Relaxed point defects in Ta2Mg2Ni2O9 (Pbcn)

Each is one defect in a periodic cell, named by the atoms that it adds and removes. Nearby atoms may have rearranged, and its site needn't be the most stable one. Unless it was free, the lattice is the bulk crystal's, which may come from another functional.

One O vacancy (Mg16Ni16O71Ta16), relaxed in r2SCAN+U:
119
Lattice="8.7905 -5.1235 0 17.581 0 0 0 0 14.2443" pbc="T T T"
Ni 11.733 -5.1 0.005
Ni 20.52 -5.097 0.006
Ni 7.339 -2.572 0.011
Ni 16.132 -2.574 0.006
Ni 10.227 -2.536 0.013
Ni 19.021 -2.537 0.009
Ni 5.832 -0.014 0.005
Ni 14.624 -0.012 0.001
O 11.691 -1.699 1.05
O 10.269 -4.263 1.056
O 19.052 -4.262 1.066
O 20.485 -1.703 1.055
O 13.241 -4.274 1.24
O 22.03 -4.274 1.242
O 8.706 -1.704 1.265
O 17.51 -1.715 1.252
O 16.124 -4.257 1.413
O 7.334 -4.25 1.39
O 5.837 -1.689 1.401
O 14.624 -1.692 1.387
Ta 12.962 -2.572 2.06
Ta 21.752 -2.576 2.07
Ta 0.202 -0.007 2.066
Ta 9.002 -0.011 2.087
Mg 7.338 -2.573 2.745
Mg 16.128 -2.573 2.727
Mg 5.818 -0.014 2.727
Mg 14.614 -0.014 2.728
O 8.778 -3.672 3.578
O 17.531 -3.686 3.629
O 11.886 -3.325 3.566
O 14.467 -3.328 3.57
O 20.67 -3.329 3.576
O 23.251 -3.329 3.573
O 4.384 -1.116 3.574
O 13.179 -1.114 3.571
O 7.479 -0.754 3.644
O 10.081 -0.764 3.558
O 16.282 -0.761 3.572
O 18.862 -0.764 3.57
Mg 10.218 -2.569 4.405
Mg 19.004 -2.58 4.416
Mg 2.947 -0.016 4.412
Mg 11.736 -0.022 4.414
Ta 17.291 -5.105 5.137
Ta 4.603 -2.578 5.084
Ta 13.391 -2.579 5.073
Ta 17.365 -0.028 5.081
O 10.225 -4.251 5.751
O 18.961 -4.275 5.764
O 2.939 -1.701 5.756
O 11.732 -1.694 5.756
O 13.13 -4.287 5.884
O 21.913 -4.283 5.9
O 17.627 -1.753 5.872
O 8.834 -1.657 5.921
O 24.891 -4.269 6.091
O 14.699 -1.752 6.078
O 5.897 -1.688 6.058
Ni 16.119 -2.86 6.924
Ni 14.77 -5.028 7.02
Ni 10.234 -2.579 7.137
Ni 19.01 -2.566 7.144
Ni 7.321 -2.549 7.147
Ni 2.981 -0.026 7.142
Ni 11.757 -0.017 7.149
Ni 14.676 -0.032 7.144
O 11.708 -3.415 8.164
O 20.489 -3.403 8.168
O 10.297 -0.86 8.184
O 1.486 -0.841 8.165
O 17.505 -3.435 8.314
O 4.494 -0.847 8.332
O 8.731 -3.389 8.364
O 13.258 -0.847 8.354
O 14.638 -3.435 8.488
O 23.431 -3.423 8.504
O 7.36 -0.864 8.495
O 16.129 -0.811 8.54
Ta 8.994 -5.102 9.18
Ta 17.808 -5.116 9.189
Ta 12.982 -2.549 9.179
Ta 21.774 -2.53 9.17
Mg 14.628 -5.102 9.807
Mg 16.147 -2.531 9.773
Mg 23.425 -5.097 9.86
Mg 7.356 -2.537 9.859
O 10.075 -4.351 10.697
O 7.5 -4.334 10.715
O 16.299 -4.347 10.674
O 18.873 -4.346 10.684
O 13.193 -4.008 10.681
O 21.98 -4.001 10.688
O 3.11 -1.787 10.68
O 5.686 -1.783 10.685
O 11.901 -1.793 10.683
O 14.481 -1.8 10.681
O 8.794 -1.441 10.694
O 17.576 -1.443 10.683
Mg 11.749 -5.098 11.523
Mg 20.542 -5.1 11.526
Mg 10.233 -2.539 11.535
Mg 19.019 -2.532 11.524
Ta 17.358 -5.094 12.192
Ta 26.159 -5.1 12.196
Ta 4.606 -2.539 12.188
Ta 13.405 -2.542 12.187
O 11.741 -3.422 12.869
O 20.526 -3.421 12.872
O 10.232 -0.854 12.874
O 19.03 -0.864 12.876
O 8.852 -3.402 13.032
O 17.64 -3.4 13.022
O 4.329 -0.84 13.018
O 13.12 -0.842 13.014
O 5.875 -3.405 13.211
O 14.671 -3.413 13.209
O 7.302 -0.845 13.21
O 16.095 -0.848 13.212
